Relaxed structures from a DFT study of Ti on Si's site at the Si core of the basal 90° Shockley partial in SiC (P63mc)

They can include metastable forms and reference structures, such as a clean host or a free molecule. Learned potentials proposed many of the starting structures, and made any amorphous part.

The defect in the dipole's cell (C448Si447Ti), relaxed in r2SCAN:
896
Lattice="19.5527 -20.1928 -1.5565 17.7566 20.1928 1.5522 0 0 12.3107" pbc="T T T"
Si 8.973 -2.386 -0.185
C 14.148 -10.434 -0.108
C 8.888 -5.503 -0.063
C 17.58 -17.966 -0.014
Si 19.372 -17.345 -0.01
C 19.458 -15.454 -0.013
Si 15.94 -14.798 -0.012
Si 21.246 -14.826 -0.012
C 15.971 -12.907 -0.012
C 21.29 -12.923 -0.014
Si 14.198 -12.29 -0.024
Si 19.52 -12.29 -0.013
Si 24.856 -12.31 -0.02
C 19.543 -10.396 -0.021
C 24.869 -10.398 -0.014
Si 12.408 -9.79 -0.029
Si 17.768 -9.766 -0.02
Si 23.089 -9.756 -0.013
Si 28.435 -9.76 -0.016
C 12.406 -7.914 -0.023
C 17.727 -7.87 -0.012
C 23.079 -7.844 -0.01
C 28.443 -7.831 -0.009
Si 8.88 -7.353 -0.036
Si 14.163 -7.268 -0.024
Si 19.496 -7.238 -0.011
Si 24.86 -7.198 -0.009
Si 30.235 -7.205 -0.017
C 14.125 -5.392 -0.017
C 19.44 -5.348 -0.008
C 24.831 -5.285 -0.003
C 30.261 -5.288 -0.021
Si 10.643 -4.886 -0.02
Si 5.408 -4.812 -0.021
Si 15.874 -4.744 -0.007
Si 21.204 -4.704 -0.009
Si 32.082 -4.689 -0.012
Si 26.62 -4.618 0.031
C 10.652 -3.055 -0.009
C 5.49 -2.926 -0.019
C 15.774 -2.853 0
C 21.087 -2.809 -0.011
C 32.164 -2.784 -0.016
Si 13.988 -2.252 0.002
Si 3.79 -2.239 0.01
Si 19.267 -2.195 -0.006
Si 24.642 -2.115 0.012
Si 30.375 -2.108 -0.029
C 13.784 -0.364 0.027
C 19.056 -0.31 -0.003
C 36.012 -0.304 -0.006
C 26.564 -2.684 0.091
C 4.055 -0.346 0.071
Si 5.933 0.243 0.122
Si 11.991 0.23 0.071
Si 27.169 0.536 0.371
Si 9.405 0.205 1.202
C 8.071 -3.028 1.363
Si 25.077 0.534 1.404
C 8.968 2.096 1.413
C 20.233 -17.982 1.533
C 22.122 -15.467 1.529
C 16.809 -15.434 1.527
Si 23.922 -14.851 1.522
Si 18.591 -14.817 1.527
C 13.325 -12.884 1.528
C 18.638 -12.928 1.527
C 23.957 -12.939 1.521
Si 16.873 -12.298 1.527
Si 22.183 -12.296 1.525
C 11.544 -10.409 1.526
C 16.976 -10.433 1.527
C 22.198 -10.395 1.527
C 27.542 -10.408 1.522
Si 9.767 -9.807 1.524
Ti 15.086 -9.784 1.527
Si 20.417 -9.762 1.528
Si 25.763 -9.754 1.525
C 9.761 -7.942 1.511
C 20.395 -7.861 1.529
C 15.06 -7.798 1.525
C 25.764 -7.832 1.529
Si 11.526 -7.324 1.526
Si 16.839 -7.242 1.528
Si 22.17 -7.225 1.529
Si 27.55 -7.187 1.534
C 6.256 -5.456 1.516
C 11.508 -5.463 1.529
C 16.781 -5.358 1.532
C 22.121 -5.33 1.531
C 27.558 -5.268 1.546
Si 8.028 -4.877 1.457
Si 13.24 -4.783 1.529
Si 18.533 -4.718 1.531
Si 23.893 -4.675 1.533
Si 29.385 -4.656 1.532
C 2.889 -2.871 1.541
C 13.167 -2.893 1.541
C 18.416 -2.827 1.534
C 23.776 -2.781 1.536
C 29.455 -2.759 1.533
Si 6.372 -2.358 1.526
Si 11.395 -2.309 1.526
Si 16.611 -2.214 1.541
Si 21.939 -2.174 1.533
Si 33.118 -2.174 1.527
C 21.692 -0.292 1.53
C 33.361 -0.282 1.501
Si 19.893 0.329 1.54
Si 35.162 0.335 1.524
Si 29.926 0.394 1.524
C 14.382 2.179 1.55
C 19.724 2.221 1.542
Si 5.183 2.797 1.544
Si 10.753 2.758 1.515
Si 16.153 2.823 1.545
Si 21.468 2.866 1.54
Si 31.858 2.892 1.544
C 5.25 4.697 1.535
C 10.688 4.661 1.53
C 16.067 4.713 1.542
C 21.395 4.75 1.545
C 31.92 4.778 1.542
Si 7.058 5.308 1.508
Si 12.47 5.317 1.539
Si 17.837 5.356 1.542
Si 28.425 5.457 1.548
C 7.08 7.23 1.526
C 12.444 7.227 1.54
C 17.797 7.251 1.543
C 23.117 7.283 1.547
C 28.424 7.322 1.542
Si 10.655 7.855 1.537
Si 16.012 7.87 1.543
Si 21.34 7.887 1.544
Si 26.649 7.915 1.548
C 10.659 9.773 1.541
C 16.006 9.765 1.544
C 21.326 9.765 1.542
C 26.639 9.777 1.538
Si 14.229 10.402 1.543
Si 19.556 10.396 1.543
Si 24.863 10.383 1.54
C 14.251 12.309 1.546
C 19.571 12.287 1.544
C 24.863 12.251 1.535
Si 16.04 12.929 1.546
Si 21.346 12.899 1.542
C 16.096 14.824 1.549
C 21.389 14.781 1.543
Si 17.892 15.449 1.549
Si 27.661 -2.093 1.607
C 11.155 -0.419 1.592
C 1.345 -0.318 1.551
C 16.392 -0.329 1.558
Si 3.153 0.302 1.567
Si 14.57 0.286 1.583
C 3.354 2.193 1.551
C 30.083 2.287 1.558
C 24.91 2.386 1.551
Si 26.661 2.991 1.602
C 26.663 4.846 1.573
Si 23.145 5.404 1.551
C 18.005 17.346 1.555
Si 16.257 17.994 1.552
C 28.156 -0.24 1.737
C 6.746 -0.523 1.758
C 8.276 -0.527 2.471
Si 8.808 -2.357 2.906
Si 8.88 -7.34 3.046
C 8.877 -5.479 3.02
Si 10.617 -4.83 3.05
Si 24.683 -2.119 3.044
C 24.409 -0.237 3.001
C 30.82 -0.25 3.015
Si 22.553 0.361 3.049
Si 7.942 2.72 2.971
C 7.955 4.643 3.026
C 17.576 -17.966 3.066
Si 19.368 -17.344 3.07
C 19.456 -15.453 3.069
Si 15.95 -14.785 3.068
Si 21.244 -14.824 3.066
C 15.978 -12.899 3.067
C 21.288 -12.922 3.065
Si 14.201 -12.292 3.081
Si 19.518 -12.29 3.067
Si 24.858 -12.312 3.058
C 19.542 -10.397 3.077
C 24.871 -10.399 3.064
Si 12.411 -9.795 3.079
Si 17.767 -9.767 3.076
Si 23.09 -9.756 3.066
Si 28.434 -9.76 3.064
C 12.413 -7.924 3.063
C 17.726 -7.872 3.069
C 23.079 -7.845 3.068
C 28.443 -7.83 3.074
Si 14.165 -7.269 3.075
Si 19.495 -7.239 3.069
Si 24.861 -7.199 3.068
Si 30.235 -7.206 3.075
C 14.128 -5.393 3.071
C 19.438 -5.35 3.071
C 24.833 -5.289 3.069
C 30.263 -5.289 3.084
Si 5.408 -4.818 3.065
Si 15.874 -4.742 3.071
Si 21.202 -4.706 3.07
Si 32.088 -4.697 3.074
Si 26.623 -4.62 3.075
C 5.496 -2.94 3.073
C 10.574 -2.935 3.056
C 15.77 -2.85 3.078
C 21.081 -2.814 3.071
C 32.183 -2.803 3.078
C 26.572 -2.688 3.078
Si 3.785 -2.248 3.08
Si 13.979 -2.245 3.086
Si 19.265 -2.196 3.075
Si 30.413 -2.112 3.07
C 3.973 -0.35 3.11
C 13.699 -0.364 3.14
C 19.046 -0.313 3.073
C 36.002 -0.303 3.075
Si 5.766 0.24 3.146
Si 0.505 0.32 3.093
Si 17.247 0.313 3.086
Si 32.564 0.359 3.052
C 6.069 2.131 3.067
C 11.662 2.121 3.086
C 17.07 2.206 3.082
C 22.353 2.247 3.081
C 32.711 2.254 3.076
C 27.526 2.376 3.148
Si 2.489 2.829 3.092
Si 13.453 2.784 3.089
Si 18.824 2.844 3.079
Si 24.07 2.93 3.101
Si 34.486 2.869 3.076
Si 29.276 2.998 3.093
C 13.377 4.682 3.08
C 18.74 4.731 3.08
C 24.029 4.801 3.101
C 29.299 4.85 3.083
Si 9.76 5.28 3.064
Si 15.157 5.336 3.082
Si 20.499 5.374 3.082
Si 25.781 5.445 3.107
Si 31.069 5.433 3.082
C 9.759 7.209 3.075
C 15.122 7.239 3.082
C 20.462 7.263 3.082
C 25.768 7.311 3.091
Si 7.98 7.864 3.069
Si 13.333 7.861 3.081
Si 18.682 7.878 3.081
Si 23.992 7.904 3.086
Si 29.308 7.919 3.082
C 13.332 9.768 3.083
C 18.671 9.765 3.082
C 23.98 9.77 3.08
Si 11.554 10.42 3.081
Si 16.898 10.399 3.082
Si 22.208 10.39 3.081
C 11.569 12.344 3.085
C 16.918 12.297 3.084
C 22.215 12.271 3.08
Si 18.699 12.918 3.084
Si 23.988 12.868 3.073
Si 13.367 12.951 3.084
C 18.753 14.808 3.086
C 13.412 14.851 3.085
Si 20.538 15.427 3.084
Si 15.222 15.467 3.087
C 15.329 17.365 3.088
Si 18.912 17.979 3.094
C 14.15 -10.437 3.163
Si 11.82 0.221 3.187
Si 27.875 0.563 3.443
Si 8.339 0.214 4.293
C 8.057 -3.006 4.496
Si 29.97 0.539 4.472
C 8.796 2.082 4.502
C 20.232 -17.98 4.608
Si 22.039 -17.36 4.611
C 22.121 -15.465 4.604
C 16.805 -15.436 4.607
Si 18.585 -14.811 4.607
Si 23.921 -14.85 4.597
C 13.315 -12.905 4.617
C 18.625 -12.913 4.606
C 23.957 -12.938 4.597
Si 16.858 -12.281 4.607
Si 22.183 -12.295 4.603
C 11.529 -10.411 4.614
C 16.863 -10.396 4.608
C 22.201 -10.394 4.608
C 27.541 -10.409 4.599
Si 9.761 -9.809 4.604
Si 15.081 -9.774 4.626
Si 20.422 -9.76 4.611
Si 25.763 -9.753 4.603
C 9.761 -7.944 4.585
C 15.061 -7.888 4.608
C 20.398 -7.859 4.608
C 25.763 -7.83 4.608
Si 11.523 -7.32 4.592
Si 16.825 -7.255 4.608
Si 22.173 -7.222 4.608
Si 27.546 -7.178 4.613
C 6.256 -5.462 4.597
C 11.505 -5.456 4.584
C 16.772 -5.37 4.609
C 22.128 -5.324 4.609
C 27.535 -5.244 4.625
Si 8.02 -4.868 4.556
Si 13.244 -4.79 4.607
Si 18.527 -4.725 4.61
Si 23.905 -4.668 4.607
Si 29.34 -4.605 4.609
C 2.891 -2.866 4.621
C 13.18 -2.912 4.615
C 18.411 -2.832 4.613
C 23.81 -2.765 4.599
C 29.337 -2.63 4.605
Si 11.413 -2.361 4.627
Si 6.376 -2.299 4.609
Si 16.611 -2.215 4.617
Si 21.95 -2.171 4.603
Si 33.128 -2.175 4.609
C 1.36 -0.318 4.641
C 16.405 -0.329 4.624
C 21.693 -0.292 4.58
C 33.362 -0.283 4.607
Si 14.595 0.289 4.64
Si 19.891 0.329 4.602
Si 35.16 0.336 4.617
Si 25.118 0.387 4.6
C 3.369 2.188 4.635
C 14.398 2.182 4.623
C 19.719 2.221 4.617
C 24.957 2.285 4.632
C 30.141 2.389 4.621
Si 10.684 2.686 4.598
Si 5.203 2.782 4.628
Si 16.161 2.826 4.621
Si 21.461 2.866 4.617
Si 31.892 2.934 4.618
C 10.655 4.62 4.61
C 5.258 4.687 4.615
C 16.072 4.715 4.619
C 21.392 4.751 4.621
C 26.661 4.833 4.649
C 31.94 4.806 4.62
Si 7.065 5.295 4.588
Si 12.453 5.297 4.616
Si 17.84 5.357 4.62
Si 23.139 5.417 4.627
Si 28.425 5.446 4.631
C 7.082 7.222 4.604
C 12.436 7.216 4.618
C 17.799 7.252 4.62
C 23.113 7.291 4.624
C 28.424 7.315 4.623
Si 10.653 7.855 4.614
Si 16.014 7.871 4.62
Si 21.338 7.89 4.622
Si 26.649 7.914 4.627
C 10.659 9.773 4.618
C 16.006 9.766 4.62
C 21.325 9.767 4.62
C 26.638 9.775 4.617
Si 14.23 10.405 4.62
Si 19.555 10.397 4.621
Si 24.864 10.385 4.617
C 14.251 12.312 4.623
C 19.57 12.287 4.622
C 24.864 12.255 4.612
Si 16.04 12.93 4.623
Si 21.345 12.898 4.62
C 16.095 14.825 4.625
C 21.388 14.779 4.621
Si 17.892 15.451 4.626
C 18.004 17.349 4.632
Si 16.253 17.994 4.629
Si 27.38 -2.064 4.673
C 6.594 -0.403 4.688
Si 3.18 0.297 4.667
Si 26.668 2.972 4.676
C 11.023 -0.532 4.836
C 26.893 -0.233 4.799
C 9.482 -0.553 5.513
Si 8.973 -2.385 5.971
C 17.58 -17.966 6.142
Si 19.371 -17.343 6.146
C 19.456 -15.45 6.145
Si 15.939 -14.796 6.144
Si 21.245 -14.824 6.144
C 15.97 -12.905 6.144
C 21.286 -12.921 6.142
Si 14.203 -12.277 6.146
Si 19.514 -12.288 6.144
Si 24.856 -12.31 6.136
C 19.526 -10.395 6.145
C 24.87 -10.398 6.142
Si 12.425 -9.791 6.144
Si 17.747 -9.765 6.146
Si 23.09 -9.755 6.145
Si 28.435 -9.76 6.139
C 12.41 -7.916 6.137
C 17.723 -7.872 6.146
C 23.079 -7.844 6.146
C 28.443 -7.831 6.146
Si 8.879 -7.352 6.121
Si 14.169 -7.279 6.146
Si 19.492 -7.24 6.146
Si 24.86 -7.197 6.147
Si 30.235 -7.205 6.138
C 8.887 -5.503 6.093
C 14.128 -5.402 6.148
C 19.437 -5.35 6.148
C 30.261 -5.288 6.134
Si 10.642 -4.885 6.137
Si 5.407 -4.812 6.134
Si 15.874 -4.747 6.149
Si 21.202 -4.705 6.146
Si 32.082 -4.689 6.144
C 10.651 -3.054 6.147
C 5.49 -2.926 6.136
C 21.086 -2.81 6.144
C 32.164 -2.784 6.139
Si 19.266 -2.197 6.15
Si 30.375 -2.108 6.127
C 24.233 -0.261 6.104
C 36.012 -0.305 6.15
C 30.643 -0.217 6.079
Si 22.489 0.351 6.129
Si 32.497 0.37 6.124
C 11.689 2.123 6.142
Si 7.953 2.723 6.09
C 7.959 4.646 6.125
Si 9.76 5.284 6.144
Si 7.98 7.863 6.146
C 14.203 -10.403 6.158
C 24.831 -5.285 6.152
Si 26.62 -4.618 6.186
C 15.773 -2.855 6.156
C 26.564 -2.684 6.247
Si 13.988 -2.251 6.159
Si 3.79 -2.238 6.166
Si 24.642 -2.115 6.167
C 13.785 -0.364 6.183
C 4.055 -0.346 6.226
C 19.055 -0.312 6.153
Si 11.991 0.23 6.226
Si 0.5 0.321 6.168
Si 17.241 0.312 6.166
C 6.1 2.14 6.183
C 17.067 2.205 6.162
C 22.345 2.246 6.152
C 32.699 2.255 6.155
C 27.513 2.352 6.227
Si 13.465 2.796 6.153
Si 18.824 2.842 6.159
Si 24.064 2.934 6.155
Si 29.266 2.944 6.176
Si 34.482 2.866 6.158
C 13.382 4.689 6.155
C 18.74 4.729 6.159
C 24.026 4.803 6.159
C 29.29 4.815 6.169
Si 15.16 5.339 6.156
Si 20.5 5.373 6.16
Si 25.781 5.442 6.181
Si 31.06 5.415 6.164
C 9.76 7.211 6.152
C 15.124 7.241 6.158
C 20.462 7.262 6.16
C 25.767 7.309 6.167
Si 13.334 7.86 6.156
Si 18.682 7.878 6.16
Si 23.991 7.903 6.163
Si 29.305 7.918 6.163
C 13.334 9.765 6.158
C 18.67 9.765 6.16
C 23.98 9.77 6.157
Si 11.556 10.415 6.158
Si 16.897 10.399 6.16
Si 22.208 10.39 6.158
C 11.575 12.332 6.163
C 16.918 12.298 6.162
C 22.215 12.27 6.158
Si 13.369 12.948 6.164
Si 18.699 12.919 6.161
Si 23.989 12.866 6.153
C 13.418 14.848 6.167
C 18.753 14.809 6.164
Si 20.539 15.43 6.163
Si 15.225 15.466 6.166
C 15.335 17.364 6.169
Si 18.913 17.979 6.175
Si 5.932 0.243 6.278
Si 27.169 0.536 6.526
Si 9.405 0.205 7.357
C 8.071 -3.027 7.518
Si 8.027 -4.876 7.612
Si 25.077 0.534 7.559
C 8.968 2.096 7.568
C 20.233 -17.981 7.688
C 22.121 -15.466 7.684
C 16.807 -15.433 7.682
Si 23.922 -14.851 7.677
Si 18.585 -14.809 7.682
C 13.323 -12.886 7.683
C 18.624 -12.912 7.682
C 23.956 -12.939 7.676
Si 16.857 -12.281 7.682
Si 22.181 -12.295 7.681
C 11.543 -10.412 7.681
C 16.862 -10.397 7.682
C 22.195 -10.394 7.682
C 27.543 -10.408 7.678
Si 9.767 -9.808 7.679
Si 15.085 -9.775 7.682
Si 20.413 -9.761 7.683
Si 25.765 -9.754 7.68
C 9.762 -7.943 7.666
C 15.064 -7.891 7.681
C 20.394 -7.861 7.685
C 25.764 -7.831 7.685
Si 11.527 -7.324 7.681
Si 16.825 -7.255 7.684
Si 22.17 -7.225 7.685
Si 27.551 -7.187 7.69
C 6.255 -5.456 7.671
C 11.507 -5.462 7.684
C 16.773 -5.37 7.687
C 22.12 -5.33 7.686
C 27.558 -5.268 7.702
Si 13.24 -4.784 7.684
Si 18.527 -4.725 7.687
Si 23.893 -4.675 7.689
Si 29.385 -4.656 7.688
C 2.889 -2.871 7.697
C 13.166 -2.893 7.697
C 18.413 -2.832 7.689
C 23.776 -2.781 7.691
C 29.455 -2.759 7.688
Si 6.372 -2.358 7.681
Si 11.395 -2.309 7.681
Si 16.61 -2.215 7.697
Si 21.939 -2.174 7.688
Si 33.118 -2.174 7.682
C 11.155 -0.419 7.747
C 1.345 -0.318 7.706
C 16.392 -0.33 7.713
C 21.692 -0.292 7.686
C 33.361 -0.282 7.656
Si 3.153 0.302 7.723
Si 14.57 0.287 7.738
Si 19.893 0.329 7.695
Si 35.162 0.335 7.679
Si 29.926 0.393 7.679
C 3.354 2.193 7.706
C 14.382 2.18 7.705
C 19.724 2.221 7.697
C 30.083 2.287 7.714
C 24.909 2.386 7.707
Si 5.183 2.797 7.699
Si 10.753 2.758 7.67
Si 16.154 2.823 7.701
Si 21.468 2.865 7.695
Si 31.859 2.89 7.7
C 5.25 4.697 7.691
C 10.688 4.661 7.686
C 16.067 4.713 7.697
C 21.395 4.75 7.7
C 26.662 4.845 7.729
C 31.922 4.774 7.7
Si 7.058 5.308 7.664
Si 12.47 5.317 7.694
Si 17.837 5.356 7.698
Si 23.145 5.404 7.706
Si 28.423 5.456 7.704
C 7.08 7.23 7.682
C 12.444 7.227 7.696
C 17.797 7.251 7.698
C 23.116 7.282 7.702
C 28.421 7.32 7.699
Si 10.656 7.855 7.693
Si 16.012 7.87 7.698
Si 21.34 7.887 7.699
Si 26.646 7.915 7.704
C 10.659 9.773 7.697
C 16.006 9.765 7.699
C 21.326 9.765 7.697
C 26.634 9.776 7.697
Si 14.229 10.402 7.699
Si 19.556 10.396 7.698
Si 24.861 10.383 7.697
C 14.251 12.309 7.702
C 19.57 12.287 7.699
C 24.863 12.251 7.691
Si 16.04 12.929 7.702
Si 21.345 12.899 7.697
C 16.096 14.824 7.704
C 21.388 14.781 7.698
Si 17.892 15.449 7.704
C 18.005 17.346 7.71
Si 16.257 17.994 7.707
Si 27.661 -2.093 7.763
Si 26.661 2.99 7.757
C 6.745 -0.522 7.913
C 28.156 -0.24 7.892
C 8.277 -0.526 8.627
Si 8.807 -2.357 9.061
Si 7.943 2.72 9.127
C 17.576 -17.965 9.221
Si 19.368 -17.342 9.224
C 19.454 -15.449 9.222
Si 15.95 -14.783 9.222
Si 21.243 -14.823 9.221
C 15.976 -12.898 9.222
C 21.285 -12.92 9.22
Si 14.206 -12.279 9.22
Si 19.513 -12.288 9.221
Si 24.858 -12.312 9.213
C 14.205 -10.405 9.207
C 19.525 -10.395 9.221
C 24.872 -10.399 9.218
Si 12.427 -9.795 9.217
Si 17.746 -9.766 9.22
Si 23.091 -9.756 9.219
Si 28.435 -9.76 9.22
C 12.416 -7.926 9.214
C 17.722 -7.873 9.222
C 23.08 -7.845 9.223
C 28.443 -7.83 9.229
Si 8.879 -7.339 9.2
Si 14.171 -7.28 9.216
Si 19.491 -7.241 9.223
Si 24.861 -7.199 9.223
Si 30.236 -7.205 9.231
C 8.876 -5.479 9.175
C 14.131 -5.403 9.218
C 19.436 -5.351 9.226
C 24.833 -5.289 9.224
C 30.263 -5.289 9.239
Si 5.408 -4.818 9.22
Si 10.615 -4.83 9.204
Si 15.873 -4.745 9.226
Si 21.2 -4.707 9.225
Si 32.088 -4.697 9.229
Si 26.623 -4.62 9.231
C 5.496 -2.94 9.228
C 10.574 -2.935 9.211
C 15.77 -2.851 9.233
C 21.08 -2.815 9.226
C 32.183 -2.803 9.234
C 26.572 -2.688 9.234
Si 3.785 -2.248 9.236
Si 13.979 -2.244 9.24
Si 19.263 -2.198 9.229
Si 24.683 -2.119 9.2
Si 30.413 -2.112 9.225
C 19.046 -0.314 9.228
C 36.002 -0.303 9.23
C 24.409 -0.237 9.156
C 30.82 -0.25 9.17
Si 0.505 0.32 9.248
Si 17.247 0.313 9.241
Si 22.553 0.36 9.204
Si 32.564 0.359 9.207
C 6.069 2.131 9.222
C 11.662 2.121 9.241
C 17.07 2.206 9.237
C 22.353 2.247 9.236
C 32.712 2.252 9.232
Si 2.489 2.83 9.248
Si 13.453 2.784 9.245
Si 18.824 2.844 9.234
Si 34.486 2.87 9.232
Si 29.276 2.997 9.248
C 7.955 4.642 9.181
C 13.377 4.682 9.235
C 18.74 4.731 9.236
C 29.299 4.849 9.238
Si 9.76 5.28 9.22
Si 15.157 5.336 9.237
Si 20.499 5.374 9.238
Si 31.069 5.433 9.237
C 9.76 7.209 9.23
C 15.122 7.239 9.237
C 20.462 7.263 9.238
C 25.765 7.31 9.246
Si 7.98 7.864 9.224
Si 13.333 7.861 9.237
Si 18.682 7.879 9.237
Si 23.99 7.903 9.241
Si 29.307 7.917 9.237
C 13.332 9.768 9.238
C 18.671 9.765 9.237
C 23.977 9.77 9.235
Si 11.554 10.42 9.236
Si 16.897 10.399 9.238
Si 22.207 10.39 9.236
C 11.569 12.344 9.24
C 16.918 12.297 9.24
C 22.214 12.271 9.235
Si 18.699 12.918 9.239
Si 23.987 12.869 9.229
Si 13.367 12.951 9.239
C 18.753 14.808 9.242
C 13.412 14.851 9.24
Si 20.538 15.427 9.24
Si 15.222 15.467 9.242
C 15.329 17.365 9.244
C 3.973 -0.35 9.265
C 13.7 -0.363 9.294
Si 5.766 0.24 9.301
Si 11.82 0.222 9.342
C 27.526 2.376 9.304
Si 24.069 2.929 9.256
C 24.028 4.8 9.256
Si 25.78 5.444 9.262
Si 18.912 17.979 9.25
Si 27.875 0.563 9.598
Si 8.339 0.214 10.448
Si 29.97 0.538 10.628
C 11.529 -10.412 10.748
Si 9.761 -9.808 10.748
Si 15.081 -9.774 10.739
C 9.761 -7.944 10.738
Si 11.523 -7.32 10.741
C 11.505 -5.455 10.735
Si 8.02 -4.868 10.711
C 8.057 -3.007 10.651
C 21.693 -0.292 10.735
C 8.796 2.082 10.658
Si 7.065 5.295 10.743
C 20.232 -17.98 10.761
Si 22.039 -17.36 10.765
C 22.121 -15.465 10.758
C 16.805 -15.436 10.761
Si 18.585 -14.811 10.762
Si 23.921 -14.85 10.752
C 13.315 -12.905 10.752
C 18.625 -12.913 10.761
C 23.957 -12.938 10.752
Si 16.858 -12.28 10.761
Si 22.183 -12.295 10.756
C 16.863 -10.395 10.76
C 22.201 -10.394 10.756
C 27.541 -10.409 10.755
Si 20.422 -9.76 10.755
Si 25.763 -9.753 10.758
C 15.061 -7.888 10.755
C 20.398 -7.859 10.76
C 25.763 -7.83 10.763
Si 16.825 -7.255 10.76
Si 22.173 -7.222 10.762
Si 27.546 -7.178 10.768
C 6.256 -5.462 10.752
C 16.772 -5.37 10.764
C 22.128 -5.324 10.763
C 27.535 -5.244 10.781
Si 13.244 -4.79 10.754
Si 18.527 -4.725 10.765
Si 23.905 -4.668 10.762
Si 29.34 -4.605 10.764
C 2.891 -2.866 10.776
C 13.18 -2.912 10.766
C 18.411 -2.832 10.768
C 23.81 -2.765 10.754
C 29.337 -2.63 10.761
Si 11.413 -2.361 10.781
Si 6.376 -2.299 10.764
Si 16.611 -2.215 10.772
Si 21.95 -2.172 10.758
Si 33.128 -2.175 10.764
Si 27.38 -2.064 10.829
C 6.594 -0.403 10.843
C 1.361 -0.318 10.796
C 16.405 -0.329 10.779
C 33.362 -0.283 10.762
Si 3.18 0.297 10.822
Si 14.595 0.289 10.795
Si 19.891 0.329 10.757
Si 35.16 0.336 10.772
Si 25.118 0.387 10.755
C 3.369 2.188 10.789
C 14.398 2.182 10.778
C 19.719 2.221 10.771
C 24.956 2.285 10.788
C 30.141 2.389 10.777
Si 10.684 2.686 10.754
Si 5.203 2.782 10.783
Si 16.161 2.826 10.776
Si 21.461 2.866 10.772
Si 31.892 2.933 10.772
Si 26.667 2.972 10.831
C 10.655 4.62 10.765
C 5.258 4.687 10.77
C 16.072 4.715 10.775
C 21.392 4.751 10.776
C 26.66 4.832 10.804
C 31.942 4.803 10.772
Si 12.453 5.297 10.771
Si 17.84 5.357 10.775
Si 23.139 5.416 10.782
Si 28.423 5.445 10.786
C 7.082 7.222 10.759
C 12.436 7.216 10.773
C 17.799 7.252 10.776
C 23.112 7.29 10.78
C 28.421 7.313 10.777
Si 10.654 7.855 10.77
Si 16.014 7.871 10.775
Si 21.337 7.89 10.777
Si 26.647 7.913 10.781
C 10.659 9.773 10.774
C 16.007 9.766 10.776
C 21.324 9.767 10.775
C 26.634 9.774 10.768
Si 14.23 10.405 10.776
Si 19.555 10.397 10.776
Si 24.862 10.385 10.771
C 14.251 12.312 10.778
C 19.569 12.286 10.777
C 24.864 12.255 10.766
Si 16.04 12.93 10.778
Si 21.344 12.898 10.775
C 16.095 14.825 10.78
C 21.388 14.779 10.777
Si 17.892 15.451 10.781
C 18.004 17.349 10.787
Si 16.253 17.994 10.785
C 11.023 -0.532 10.991
C 26.893 -0.233 10.954
C 9.482 -0.554 11.668
C 30.643 -0.217 12.235
Si 7.954 2.723 12.246
C 24.233 -0.261 12.259
Si 0.5 0.321 12.322
Si 17.241 0.312 12.321
Si 22.489 0.351 12.284
Si 32.497 0.37 12.28
C 6.1 2.14 12.339
C 11.689 2.122 12.297
C 17.067 2.205 12.317
C 22.344 2.246 12.307
C 32.699 2.255 12.31
Si 13.465 2.795 12.308
Si 18.824 2.841 12.314
Si 24.064 2.934 12.31
Si 29.266 2.944 12.331
Si 34.482 2.866 12.313
C 7.959 4.646 12.281
C 13.382 4.689 12.311
C 18.74 4.729 12.315
C 24.026 4.803 12.314
C 29.29 4.815 12.323
Si 9.76 5.284 12.299
Si 15.16 5.339 12.312
Si 20.5 5.373 12.316
Si 25.781 5.442 12.336
Si 31.06 5.416 12.311
C 9.76 7.211 12.307
C 15.124 7.241 12.313
C 20.462 7.262 12.316
C 25.767 7.309 12.322
Si 7.98 7.863 12.301
Si 13.334 7.86 12.311
Si 18.682 7.878 12.315
Si 23.991 7.903 12.318
Si 29.305 7.918 12.311
C 13.334 9.765 12.313
C 18.67 9.765 12.315
C 23.98 9.77 12.312
Si 11.556 10.415 12.314
Si 16.897 10.399 12.315
Si 22.208 10.39 12.314
C 11.575 12.332 12.318
C 16.918 12.298 12.317
C 22.215 12.27 12.313
Si 13.369 12.948 12.319
Si 18.699 12.919 12.317
Si 23.989 12.866 12.308
C 13.418 14.848 12.322
C 18.753 14.809 12.319
Si 20.539 15.43 12.318
Si 15.225 15.466 12.321
C 15.335 17.363 12.324
Si 18.913 17.979 12.33
C 27.513 2.352 12.382
